Relaxed surfaces of MnTi4O10 (I41/a)

Miller indices refer to the conventional cell with roughly a = 8.4 Å, c = 9.4 Å. A slab's termination, or an adsorbate's site, needn't be the most stable one. Unless it was free, the lattice is the bulk crystal's, which may come from another functional.

A (211) slab with H2O added as an adsorbate (2 H, 6 Mn, 61 O and 24 Ti atoms), relaxed in r2SCAN+U with the first 30 atoms held:
93
Lattice="7.6111 0 0 1.1965 12.6142 0 0 0 24.1195" pbc="T T F"
O 1.859 2.041 6.144
O 6.762 4.738 6.145
O 3.837 7.155 6.202
O 1.11 9.671 6.173
O 5.938 12.219 6.156
O 3.899 4.362 6.806
O 5.921 9.373 6.844
O 6.781 1.873 6.88
O 1.056 6.829 6.864
O 3.127 11.97 6.871
Mn 0.791 0.885 7.049
Ti 5.704 3.541 6.994
Ti 4.864 11.047 7.038
Ti 2.812 5.931 7.099
Ti 7.643 8.504 7.068
O 4.376 2.04 7.5
Ti 2.642 2.936 7.503
O 3.55 9.594 7.542
Ti 5.486 0.518 7.575
O 1.488 4.506 7.553
Mn 7.509 5.537 7.63
O 6.333 7.019 7.587
Ti 4.682 7.999 7.58
Ti 1.916 10.563 7.573
O 8.387 12.158 7.562
O 1.498 1.657 8.485
O 6.337 4.247 8.51
O 5.506 11.741 8.539
O 3.461 6.652 8.607
O 8.304 9.262 8.554
O 5.749 0.813 9.623
O 2.998 3.299 9.591
O 7.854 5.867 9.565
O 4.94 8.334 9.601
O 2.222 10.945 9.641
Ti 1.82 2.022 10.488
O 7.764 2.977 10.534
Ti 6.642 4.593 10.486
O 4.994 5.575 10.516
Mn 3.813 7.063 10.454
O 2.224 8.088 10.53
Ti 1.103 9.692 10.481
O 6.953 10.567 10.545
Ti 5.787 12.052 10.506
O 2.923 0.441 10.589
O 7.395 8.205 11.033
O 0.552 0.605 11.124
Ti 6.518 1.584 11.111
O 5.387 3.189 11.086
Ti 3.721 4.143 11.096
O 2.632 5.744 11.088
Ti 0.931 6.718 11.09
Ti 5.694 9.113 11.127
O 4.536 10.707 11.142
Mn 2.939 11.747 11.289
O 5.344 0.264 12.038
O 2.527 2.892 11.99
O 7.39 5.368 11.986
O 4.528 7.836 11.991
O 1.775 10.448 12.036
O 6.807 1.903 13.141
O 4.023 4.501 13.119
O 1.199 7.045 13.071
O 6.078 9.455 13.058
O 3.237 12.107 13.121
Mn 5.579 0.566 13.891
O 4.001 1.622 13.938
Ti 2.888 3.153 14.029
O 1.082 4.068 14.028
Ti 7.622 5.672 14.026
Ti 4.803 8.218 14.039
Ti 2.116 10.858 14.034
O 5.935 6.591 14.059
O 3.189 9.181 14.084
O 8.01 11.765 14.055
Ti 6.74 10.23 14.538
Ti 7.477 2.692 14.585
Mn 4.701 5.257 14.572
Ti 1.854 7.748 14.567
O 3.59 6.793 14.743
O 5.672 11.892 14.653
O 6.349 4.276 14.788
O 8.429 9.384 14.782
O 1.574 1.831 14.886
Ti 2.808 0.286 15.001
O 3.634 4.061 15.429
O 0.797 6.529 15.44
O 5.622 9.099 15.437
O 6.213 1.413 15.524
O 2.86 11.588 15.529
H 5.432 1.472 16.116
O 3.592 0.9 16.589
H 3.139 1.582 17.093

A (211) slab with H2O added as an adsorbate (2 H, 6 Mn, 61 O and 24 Ti atoms), relaxed in r2SCAN+U with the first 30 atoms held:
93
Lattice="7.6111 0 0 1.1965 12.6142 0 0 0 24.1195" pbc="T T F"
O 1.859 2.041 6.144
O 6.762 4.738 6.145
O 3.837 7.155 6.202
O 1.11 9.671 6.173
O 5.938 12.219 6.156
O 3.899 4.362 6.806
O 5.921 9.373 6.844
O 6.781 1.873 6.88
O 1.056 6.829 6.864
O 3.127 11.97 6.871
Mn 0.791 0.885 7.049
Ti 5.704 3.541 6.994
Ti 4.864 11.047 7.038
Ti 2.812 5.931 7.099
Ti 7.643 8.504 7.068
O 4.376 2.04 7.5
Ti 2.642 2.936 7.503
O 3.55 9.594 7.542
Ti 5.486 0.518 7.575
O 1.488 4.506 7.553
Mn 7.509 5.537 7.63
O 6.333 7.019 7.587
Ti 4.682 7.999 7.58
Ti 1.916 10.563 7.573
O 8.387 12.158 7.562
O 1.498 1.657 8.485
O 6.337 4.247 8.51
O 5.506 11.741 8.539
O 3.461 6.652 8.607
O 8.304 9.262 8.554
O 5.744 0.81 9.613
O 2.994 3.298 9.594
O 7.847 5.869 9.573
O 4.942 8.328 9.604
O 2.217 10.943 9.648
Ti 1.81 2.028 10.487
O 7.759 2.973 10.53
Ti 6.641 4.589 10.49
O 4.993 5.573 10.523
Mn 3.812 7.057 10.457
O 2.218 8.084 10.535
Ti 1.079 9.669 10.496
O 6.948 10.56 10.549
Ti 5.791 12.062 10.51
O 2.912 0.434 10.563
O 0.547 0.596 11.107
Ti 6.505 1.574 11.113
O 5.38 3.185 11.079
Ti 3.72 4.135 11.103
O 2.629 5.739 11.085
Ti 0.931 6.705 11.103
O 7.395 8.206 11.056
Ti 5.679 9.115 11.13
O 4.523 10.702 11.125
Mn 2.927 11.734 11.228
O 5.331 0.265 12.028
O 2.519 2.89 11.994
O 7.394 5.353 11.995
O 4.524 7.834 11.995
O 1.782 10.455 12.033
O 6.803 1.906 13.108
O 4.013 4.512 13.125
O 1.213 7.026 13.081
O 6.052 9.477 13.065
O 3.258 12.122 13.101
Mn 5.607 0.605 13.936
O 4.002 1.63 13.94
Ti 2.861 3.19 14.047
Ti 7.641 5.634 14.04
Ti 4.806 8.2 14.049
O 1.114 4.094 14.095
O 5.93 6.589 14.063
O 3.178 9.17 14.086
Ti 2.067 10.797 14.054
O 8.011 11.756 14.052
Ti 6.711 10.249 14.544
Ti 7.404 2.612 14.629
Mn 4.714 5.251 14.576
Ti 1.856 7.724 14.58
Ti 2.731 0.238 14.701
O 5.678 11.918 14.708
O 1.592 1.807 14.847
O 6.341 4.274 14.761
O 3.589 6.789 14.764
O 8.42 9.388 14.78
O 3.648 4.049 15.449
O 5.619 9.095 15.444
O 6.264 1.438 15.473
O 0.783 6.538 15.458
O 2.868 11.589 15.486
H 4.57 1.129 16.454
O 3.617 0.987 16.623
H 3.284 1.858 16.877

A (211) slab with H2O added as an adsorbate (2 H, 6 Mn, 61 O and 24 Ti atoms), relaxed in r2SCAN+U with the first 30 atoms held:
93
Lattice="7.6111 0 0 1.1965 12.6142 0 0 0 24.1195" pbc="T T F"
O 1.859 2.041 6.144
O 6.762 4.738 6.145
O 3.837 7.155 6.202
O 1.11 9.671 6.173
O 5.938 12.219 6.156
O 3.899 4.362 6.806
O 5.921 9.373 6.844
O 6.781 1.873 6.88
O 1.056 6.829 6.864
O 3.127 11.97 6.871
Mn 0.791 0.885 7.049
Ti 5.704 3.541 6.994
Ti 4.864 11.047 7.038
Ti 2.812 5.931 7.099
Ti 7.643 8.504 7.068
O 4.376 2.04 7.5
Ti 2.642 2.936 7.503
O 3.55 9.594 7.542
Ti 5.486 0.518 7.575
O 1.488 4.506 7.553
Mn 7.509 5.537 7.63
O 6.333 7.019 7.587
Ti 4.682 7.999 7.58
Ti 1.916 10.563 7.573
O 8.387 12.158 7.562
O 1.498 1.657 8.485
O 6.337 4.247 8.51
O 5.506 11.741 8.539
O 3.461 6.652 8.607
O 8.304 9.262 8.554
O 5.736 0.816 9.626
O 2.996 3.309 9.639
O 7.851 5.875 9.564
O 4.949 8.321 9.598
O 2.201 10.936 9.623
O 2.899 0.433 10.53
Ti 1.831 2.06 10.501
O 7.762 2.972 10.544
Ti 6.631 4.581 10.479
Mn 3.815 7.05 10.45
O 2.215 8.077 10.515
Ti 1.058 9.654 10.493
Ti 5.789 12.088 10.517
O 5.004 5.581 10.551
O 6.943 10.568 10.551
O 0.534 0.584 11.086
Ti 6.516 1.564 11.136
O 5.389 3.193 11.103
O 2.64 5.738 11.104
Ti 0.941 6.704 11.087
O 7.393 8.21 11.068
Ti 5.67 9.14 11.112
O 4.509 10.701 11.082
Ti 3.73 4.135 11.205
Mn 2.909 11.729 11.162
O 2.546 2.859 12.038
O 7.428 5.336 11.978
O 4.501 7.861 11.98
O 1.778 10.454 12.012
O 5.292 0.283 12.05
O 3.256 12.12 13.016
O 6.812 1.886 13.119
O 1.228 7.021 13.077
O 6.017 9.513 13.058
O 4.047 4.526 13.211
Mn 5.63 0.605 13.999
Ti 7.627 5.607 13.971
O 5.909 6.58 13.952
Ti 4.778 8.168 13.986
Ti 2.035 10.76 14.039
O 7.988 11.724 14.041
O 4.043 1.64 14.082
Ti 2.913 3.241 14.148
O 1.158 4.118 14.123
O 3.142 9.152 14.06
Ti 2.711 0.225 14.523
Ti 7.452 2.596 14.634
Ti 1.823 7.709 14.594
Ti 6.665 10.24 14.559
O 6.381 4.267 14.74
Mn 4.759 5.282 14.737
O 1.631 1.789 14.834
O 3.571 6.821 14.81
O 8.398 9.386 14.794
O 5.661 11.924 14.768
O 5.605 9.025 15.432
O 2.885 11.599 15.415
O 6.384 1.404 15.481
O 0.672 6.562 15.453
O 3.65 4.081 15.551
H 6.435 6.176 16.461
O 5.478 6.009 16.56
H 5.094 6.888 16.69

A (211) slab with H2O added as an adsorbate (2 H, 6 Mn, 61 O and 24 Ti atoms), relaxed in r2SCAN+U with the first 30 atoms held:
93
Lattice="7.6111 0 0 1.1965 12.6142 0 0 0 24.1195" pbc="T T F"
O 1.859 2.041 6.144
O 6.762 4.738 6.145
O 3.837 7.155 6.202
O 1.11 9.671 6.173
O 5.938 12.219 6.156
O 3.899 4.362 6.806
O 5.921 9.373 6.844
O 6.781 1.873 6.88
O 1.056 6.829 6.864
O 3.127 11.97 6.871
Mn 0.791 0.885 7.049
Ti 5.704 3.541 6.994
Ti 4.864 11.047 7.038
Ti 2.812 5.931 7.099
Ti 7.643 8.504 7.068
O 4.376 2.04 7.5
Ti 2.642 2.936 7.503
O 3.55 9.594 7.542
Ti 5.486 0.518 7.575
O 1.488 4.506 7.553
Mn 7.509 5.537 7.63
O 6.333 7.019 7.587
Ti 4.682 7.999 7.58
Ti 1.916 10.563 7.573
O 8.387 12.158 7.562
O 1.498 1.657 8.485
O 6.337 4.247 8.51
O 5.506 11.741 8.539
O 3.461 6.652 8.607
O 8.304 9.262 8.554
O 5.743 0.808 9.61
O 2.984 3.301 9.605
O 7.846 5.873 9.577
O 4.955 8.327 9.627
O 2.205 10.931 9.615
O 2.895 0.421 10.509
Ti 1.811 2.031 10.494
O 7.761 2.976 10.542
Ti 6.639 4.595 10.493
O 4.995 5.575 10.533
Mn 3.824 7.06 10.457
O 2.216 8.074 10.527
Ti 1.056 9.641 10.486
Ti 5.788 12.062 10.505
O 6.952 10.569 10.575
O 0.531 0.584 11.08
Ti 6.499 1.577 11.108
O 5.379 3.187 11.065
Ti 3.716 4.128 11.121
O 2.632 5.732 11.092
Ti 0.943 6.693 11.11
O 7.4 8.21 11.082
O 4.517 10.698 11.099
Mn 2.915 11.721 11.148
Ti 5.679 9.123 11.19
O 5.267 0.317 12.024
O 2.543 2.855 12.011
O 7.398 5.347 12.002
O 4.525 7.83 12.008
O 1.808 10.433 11.998
O 3.252 12.128 12.998
O 6.784 1.914 13.106
O 4.027 4.495 13.139
O 1.228 7.01 13.084
O 6.04 9.503 13.136
Mn 5.608 0.595 13.933
O 7.979 11.728 13.921
Ti 2.013 10.758 13.991
O 4.022 1.645 14.068
Ti 2.876 3.213 14.108
O 1.126 4.086 14.114
Ti 7.648 5.63 14.051
O 5.95 6.598 14.072
Ti 4.83 8.225 14.058
O 3.181 9.171 14.074
Ti 2.687 0.216 14.512
Ti 7.416 2.597 14.627
Mn 4.729 5.264 14.579
Ti 1.881 7.707 14.578
Ti 6.702 10.276 14.715
O 5.634 11.938 14.708
O 1.61 1.789 14.824
O 6.349 4.261 14.764
O 3.6 6.791 14.758
O 8.434 9.383 14.782
O 2.821 11.619 15.403
O 6.387 1.321 15.467
O 3.648 4.109 15.474
O 0.795 6.537 15.463
O 5.597 9.068 15.506
H 7.456 12.208 16.446
O 7.405 11.245 16.617
H 8.307 10.99 16.846

A (211) slab with NH3 added as an adsorbate (3 H, 6 Mn, 1 N, 60 O and 24 Ti atoms), relaxed in r2SCAN+U with the first 30 atoms held:
94
Lattice="7.6111 0 0 1.1965 12.6142 0 0 0 24.1195" pbc="T T F"
O 1.859 2.041 6.144
O 6.762 4.738 6.145
O 3.837 7.155 6.202
O 1.11 9.671 6.173
O 5.938 12.219 6.156
O 3.899 4.362 6.806
O 5.921 9.373 6.844
O 6.781 1.873 6.88
O 1.056 6.829 6.864
O 3.127 11.97 6.871
Mn 0.791 0.885 7.049
Ti 5.704 3.541 6.994
Ti 4.864 11.047 7.038
Ti 2.812 5.931 7.099
Ti 7.643 8.504 7.068
O 4.376 2.04 7.5
Ti 2.642 2.936 7.503
O 3.55 9.594 7.542
Ti 5.486 0.518 7.575
O 1.488 4.506 7.553
Mn 7.509 5.537 7.63
O 6.333 7.019 7.587
Ti 4.682 7.999 7.58
Ti 1.916 10.563 7.573
O 8.387 12.158 7.562
O 1.498 1.657 8.485
O 6.337 4.247 8.51
O 5.506 11.741 8.539
O 3.461 6.652 8.607
O 8.304 9.262 8.554
O 5.747 0.814 9.644
O 2.987 3.302 9.6
O 7.85 5.87 9.568
O 4.945 8.322 9.601
O 2.202 10.938 9.624
O 2.905 0.426 10.526
Ti 1.81 2.03 10.492
Ti 6.641 4.583 10.485
O 4.995 5.573 10.526
Mn 3.814 7.054 10.455
O 2.218 8.082 10.527
Ti 1.058 9.658 10.495
Ti 5.81 12.096 10.513
O 7.768 2.979 10.563
O 6.95 10.572 10.559
O 0.545 0.591 11.099
O 5.386 3.188 11.082
Ti 3.722 4.13 11.108
O 2.63 5.737 11.09
Ti 0.934 6.709 11.091
O 7.392 8.213 11.052
Ti 5.664 9.135 11.118
O 4.514 10.696 11.08
Ti 6.513 1.578 11.188
Mn 2.922 11.72 11.161
O 2.561 2.852 12.006
O 7.395 5.362 11.989
O 4.522 7.845 11.993
O 1.788 10.452 12.018
O 5.298 0.282 12.06
O 3.281 12.107 13.011
O 4.026 4.514 13.119
O 1.21 7.041 13.073
O 6.035 9.511 13.062
O 6.811 1.909 13.16
Mn 5.655 0.629 13.997
Ti 7.644 5.619 14.003
O 5.944 6.619 14.048
Ti 4.807 8.211 14.035
Ti 2.051 10.773 14.042
O 8.016 11.745 14.042
O 4.056 1.654 14.064
Ti 2.888 3.21 14.076
O 1.147 4.105 14.066
O 3.169 9.17 14.082
Ti 2.743 0.216 14.509
Ti 6.696 10.267 14.547
Mn 4.728 5.279 14.552
Ti 1.851 7.717 14.577
O 6.342 4.3 14.723
O 1.662 1.792 14.816
Ti 7.464 2.629 14.754
O 3.594 6.806 14.752
O 8.418 9.391 14.791
O 5.677 11.934 14.762
O 5.618 9.098 15.443
O 2.897 11.624 15.42
O 6.364 1.384 15.507
O 3.648 4.121 15.459
O 0.802 6.501 15.454
H 0.939 4.145 16.821
N 0.323 3.337 16.851
H 7.082 3.609 17.328
H 0.773 2.612 17.399

A (211) slab with NH3 added as an adsorbate (3 H, 6 Mn, 1 N, 60 O and 24 Ti atoms), relaxed in r2SCAN+U with the first 30 atoms held:
94
Lattice="7.6111 0 0 1.1965 12.6142 0 0 0 24.1195" pbc="T T F"
O 1.859 2.041 6.144
O 6.762 4.738 6.145
O 3.837 7.155 6.202
O 1.11 9.671 6.173
O 5.938 12.219 6.156
O 3.899 4.362 6.806
O 5.921 9.373 6.844
O 6.781 1.873 6.88
O 1.056 6.829 6.864
O 3.127 11.97 6.871
Mn 0.791 0.885 7.049
Ti 5.704 3.541 6.994
Ti 4.864 11.047 7.038
Ti 2.812 5.931 7.099
Ti 7.643 8.504 7.068
O 4.376 2.04 7.5
Ti 2.642 2.936 7.503
O 3.55 9.594 7.542
Ti 5.486 0.518 7.575
O 1.488 4.506 7.553
Mn 7.509 5.537 7.63
O 6.333 7.019 7.587
Ti 4.682 7.999 7.58
Ti 1.916 10.563 7.573
O 8.387 12.158 7.562
O 1.498 1.657 8.485
O 6.337 4.247 8.51
O 5.506 11.741 8.539
O 3.461 6.652 8.607
O 8.304 9.262 8.554
O 5.74 0.809 9.613
O 2.987 3.3 9.603
O 7.847 5.873 9.573
O 4.955 8.327 9.624
O 2.205 10.932 9.618
O 2.899 0.424 10.516
Ti 1.812 2.034 10.493
O 7.762 2.977 10.542
Ti 6.639 4.594 10.492
O 4.998 5.575 10.53
Mn 3.825 7.061 10.455
O 2.218 8.079 10.527
Ti 1.056 9.645 10.489
Ti 5.791 12.064 10.509
O 6.951 10.569 10.573
O 0.534 0.586 11.077
Ti 6.501 1.576 11.111
O 5.381 3.187 11.068
Ti 3.717 4.13 11.117
O 2.633 5.731 11.084
Ti 0.944 6.696 11.1
O 7.4 8.211 11.081
O 4.515 10.699 11.099
Mn 2.914 11.723 11.15
Ti 5.675 9.122 11.188
O 5.286 0.304 12.034
O 2.544 2.861 12.01
O 7.4 5.352 11.999
O 4.522 7.828 12.004
O 1.798 10.445 12.007
O 3.25 12.134 12.996
O 6.8 1.916 13.103
O 4.032 4.506 13.135
O 1.244 7.008 13.071
O 6.031 9.505 13.128
Mn 5.619 0.613 13.953
Ti 7.658 5.645 14.044
Ti 2.036 10.763 14.004
O 7.995 11.743 13.99
O 4.033 1.66 14.056
Ti 2.886 3.229 14.107
O 1.142 4.107 14.118
O 5.962 6.613 14.069
Ti 4.847 8.237 14.062
O 3.194 9.184 14.08
Ti 2.701 0.232 14.5
Ti 7.43 2.615 14.617
Mn 4.741 5.276 14.571
Ti 1.899 7.712 14.558
O 8.444 9.378 14.747
Ti 6.726 10.29 14.706
O 5.639 11.956 14.71
O 1.622 1.802 14.823
O 6.361 4.279 14.754
O 3.612 6.799 14.758
O 2.861 11.623 15.405
O 6.38 1.379 15.469
O 3.666 4.119 15.474
O 0.805 6.562 15.456
O 5.604 9.074 15.509
H 7.557 12.068 16.631
N 7.313 11.084 16.736
H 8.109 10.603 17.137
H 6.54 11.015 17.388

A (211) slab with NH3 added as an adsorbate (3 H, 6 Mn, 1 N, 60 O and 24 Ti atoms), relaxed in r2SCAN+U with the first 30 atoms held:
94
Lattice="7.6111 0 0 1.1965 12.6142 0 0 0 24.1195" pbc="T T F"
O 1.859 2.041 6.144
O 6.762 4.738 6.145
O 3.837 7.155 6.202
O 1.11 9.671 6.173
O 5.938 12.219 6.156
O 3.899 4.362 6.806
O 5.921 9.373 6.844
O 6.781 1.873 6.88
O 1.056 6.829 6.864
O 3.127 11.97 6.871
Mn 0.791 0.885 7.049
Ti 5.704 3.541 6.994
Ti 4.864 11.047 7.038
Ti 2.812 5.931 7.099
Ti 7.643 8.504 7.068
O 4.376 2.04 7.5
Ti 2.642 2.936 7.503
O 3.55 9.594 7.542
Ti 5.486 0.518 7.575
O 1.488 4.506 7.553
Mn 7.509 5.537 7.63
O 6.333 7.019 7.587
Ti 4.682 7.999 7.58
Ti 1.916 10.563 7.573
O 8.387 12.158 7.562
O 1.498 1.657 8.485
O 6.337 4.247 8.51
O 5.506 11.741 8.539
O 3.461 6.652 8.607
O 8.304 9.262 8.554
O 5.734 0.818 9.624
O 2.989 3.304 9.639
O 7.851 5.881 9.571
O 4.952 8.321 9.6
O 2.206 10.932 9.619
O 2.903 0.433 10.522
Ti 1.857 2.085 10.486
O 7.761 2.982 10.539
Ti 6.61 4.568 10.459
Mn 3.82 7.048 10.454
O 2.215 8.079 10.523
Ti 1.051 9.663 10.493
Ti 5.79 12.1 10.517
O 5.01 5.589 10.558
O 6.944 10.57 10.551
O 0.527 0.573 11.068
Ti 6.54 1.562 11.127
O 5.392 3.197 11.101
O 2.637 5.744 11.104
Ti 0.949 6.713 11.08
O 7.399 8.213 11.086
Ti 5.664 9.144 11.112
O 4.511 10.704 11.086
Mn 2.91 11.737 11.15
Ti 3.737 4.147 11.292
O 2.525 2.836 12.046
O 7.421 5.339 11.989
O 4.509 7.861 11.987
O 1.776 10.465 12.01
O 5.298 0.293 12.053
O 3.254 12.14 13.005
O 6.842 1.89 13.113
O 1.246 7.007 13.119
O 6.024 9.517 13.061
O 4.029 4.522 13.17
Ti 7.587 5.547 13.896
Mn 5.642 0.63 13.987
O 5.929 6.617 13.981
Ti 4.813 8.17 14.007
O 3.117 9.14 14.024
Ti 2.033 10.793 14.025
O 8.002 11.745 14.038
O 4.067 1.66 14.08
O 1.189 4.162 14.14
Ti 2.967 3.287 14.152
Ti 2.723 0.248 14.506
Ti 7.488 2.591 14.631
Ti 1.879 7.768 14.575
Ti 6.671 10.266 14.552
O 6.403 4.26 14.703
O 1.653 1.807 14.832
O 8.405 9.401 14.803
O 5.672 11.947 14.753
Mn 4.81 5.349 14.884
O 3.569 6.856 14.862
O 5.593 9.08 15.429
O 2.906 11.609 15.398
O 6.405 1.424 15.479
O 8.231 6.598 15.533
O 3.679 4.079 15.588
H 7.434 6.623 16.118
N 5.557 5.947 16.569
H 4.936 6.679 16.91
H 5.419 5.158 17.199

A (211) slab with NH3 added as an adsorbate (3 H, 6 Mn, 1 N, 60 O and 24 Ti atoms), relaxed in r2SCAN+U with the first 30 atoms held:
94
Lattice="7.6111 0 0 1.1965 12.6142 0 0 0 24.1195" pbc="T T F"
O 1.859 2.041 6.144
O 6.762 4.738 6.145
O 3.837 7.155 6.202
O 1.11 9.671 6.173
O 5.938 12.219 6.156
O 3.899 4.362 6.806
O 5.921 9.373 6.844
O 6.781 1.873 6.88
O 1.056 6.829 6.864
O 3.127 11.97 6.871
Mn 0.791 0.885 7.049
Ti 5.704 3.541 6.994
Ti 4.864 11.047 7.038
Ti 2.812 5.931 7.099
Ti 7.643 8.504 7.068
O 4.376 2.04 7.5
Ti 2.642 2.936 7.503
O 3.55 9.594 7.542
Ti 5.486 0.518 7.575
O 1.488 4.506 7.553
Mn 7.509 5.537 7.63
O 6.333 7.019 7.587
Ti 4.682 7.999 7.58
Ti 1.916 10.563 7.573
O 8.387 12.158 7.562
O 1.498 1.657 8.485
O 6.337 4.247 8.51
O 5.506 11.741 8.539
O 3.461 6.652 8.607
O 8.304 9.262 8.554
O 5.736 0.815 9.622
O 2.994 3.309 9.638
O 7.851 5.874 9.566
O 4.948 8.322 9.599
O 2.204 10.935 9.621
O 2.902 0.433 10.526
Ti 1.837 2.064 10.495
O 7.765 2.976 10.543
Ti 6.632 4.583 10.482
O 5.003 5.581 10.55
Mn 3.816 7.05 10.453
O 2.217 8.079 10.52
Ti 1.06 9.655 10.493
Ti 5.791 12.089 10.516
O 6.946 10.57 10.551
O 0.535 0.583 11.079
Ti 6.522 1.566 11.127
O 5.39 3.193 11.096
O 2.638 5.74 11.106
Ti 0.94 6.703 11.087
O 7.394 8.211 11.06
Ti 5.673 9.139 11.109
O 4.512 10.702 11.083
Ti 3.736 4.139 11.216
Mn 2.912 11.731 11.157
O 5.297 0.287 12.05
O 2.544 2.851 12.038
O 7.42 5.344 11.986
O 4.513 7.857 11.986
O 1.782 10.458 12.013
O 3.262 12.128 13.011
O 6.82 1.893 13.109
O 1.218 7.035 13.072
O 6.028 9.516 13.055
O 4.052 4.524 13.19
Mn 5.64 0.617 13.993
Ti 7.64 5.621 13.988
O 5.927 6.595 14.004
Ti 4.79 8.185 13.992
Ti 2.045 10.775 14.036
O 8.001 11.741 14.04
O 4.054 1.653 14.078
Ti 2.925 3.252 14.126
O 1.168 4.127 14.118
O 3.158 9.169 14.062
Ti 2.721 0.236 14.514
Ti 7.467 2.605 14.616
Ti 1.835 7.726 14.579
Ti 6.678 10.255 14.55
O 1.642 1.798 14.827
O 6.393 4.269 14.752
Mn 4.766 5.294 14.751
O 3.573 6.827 14.788
O 8.41 9.4 14.793
O 5.672 11.938 14.764
O 5.615 9.056 15.431
O 2.897 11.614 15.414
O 6.396 1.423 15.478
O 0.721 6.566 15.457
O 3.65 4.079 15.555
N 5.39 5.911 16.614
H 6.364 6.211 16.586
H 4.817 6.687 16.927
H 5.278 5.127 17.247

A (211) slab (6 Mn, 60 O and 24 Ti atoms), relaxed in r2SCAN+U with the first 30 atoms held:
90
Lattice="7.6111 0 0 1.1965 12.6142 0 0 0 24.1195" pbc="T T F"
O 1.859 2.041 6.144
O 6.762 4.738 6.145
O 3.837 7.155 6.202
O 1.11 9.671 6.173
O 5.938 12.219 6.156
O 3.899 4.362 6.806
O 5.921 9.373 6.844
O 6.781 1.873 6.88
O 1.056 6.829 6.864
O 3.127 11.97 6.871
Mn 0.791 0.885 7.049
Ti 5.704 3.541 6.994
Ti 4.864 11.047 7.038
Ti 2.812 5.931 7.099
Ti 7.643 8.504 7.068
O 4.376 2.04 7.5
Ti 2.642 2.936 7.503
O 3.55 9.594 7.542
Ti 5.486 0.518 7.575
O 1.488 4.506 7.553
Mn 7.509 5.537 7.63
O 6.333 7.019 7.587
Ti 4.682 7.999 7.58
Ti 1.916 10.563 7.573
O 8.387 12.158 7.562
O 1.498 1.657 8.485
O 6.337 4.247 8.51
O 5.506 11.741 8.539
O 3.461 6.652 8.607
O 8.304 9.262 8.554
O 5.743 0.811 9.62
O 2.989 3.305 9.605
O 7.851 5.872 9.574
O 4.947 8.324 9.603
O 2.206 10.936 9.624
O 2.904 0.429 10.525
Ti 1.816 2.038 10.496
O 7.765 2.979 10.546
Ti 6.645 4.593 10.492
O 4.999 5.577 10.532
Mn 3.817 7.055 10.458
O 2.22 8.082 10.531
Ti 1.063 9.655 10.495
Ti 5.797 12.078 10.515
O 6.95 10.57 10.557
O 0.541 0.591 11.086
Ti 6.505 1.575 11.126
O 5.385 3.188 11.073
Ti 3.723 4.129 11.12
O 2.635 5.738 11.095
Ti 0.938 6.703 11.105
O 7.396 8.211 11.062
Ti 5.672 9.127 11.124
O 4.515 10.699 11.089
Mn 2.918 11.727 11.161
O 5.3 0.294 12.045
O 2.55 2.864 12.012
O 7.407 5.356 11.999
O 4.529 7.844 11.995
O 1.787 10.458 12.016
O 3.273 12.13 13.013
O 6.813 1.918 13.109
O 4.041 4.511 13.136
O 1.228 7.04 13.081
O 6.043 9.518 13.065
Mn 5.641 0.629 13.99
Ti 7.664 5.648 14.045
Ti 4.819 8.217 14.045
Ti 2.054 10.783 14.04
O 8.014 11.762 14.034
O 4.051 1.661 14.066
Ti 2.899 3.231 14.114
O 1.163 4.127 14.12
O 5.96 6.623 14.06
O 3.185 9.187 14.076
Ti 2.726 0.236 14.52
Ti 7.447 2.626 14.623
Mn 4.749 5.282 14.571
Ti 1.872 7.735 14.581
Ti 6.703 10.277 14.552
O 6.369 4.294 14.741
O 1.639 1.806 14.813
O 3.608 6.812 14.75
O 8.426 9.408 14.777
O 5.679 11.952 14.756
O 5.624 9.111 15.445
O 2.898 11.626 15.418
O 6.387 1.43 15.473
O 3.68 4.124 15.474
O 0.798 6.563 15.463
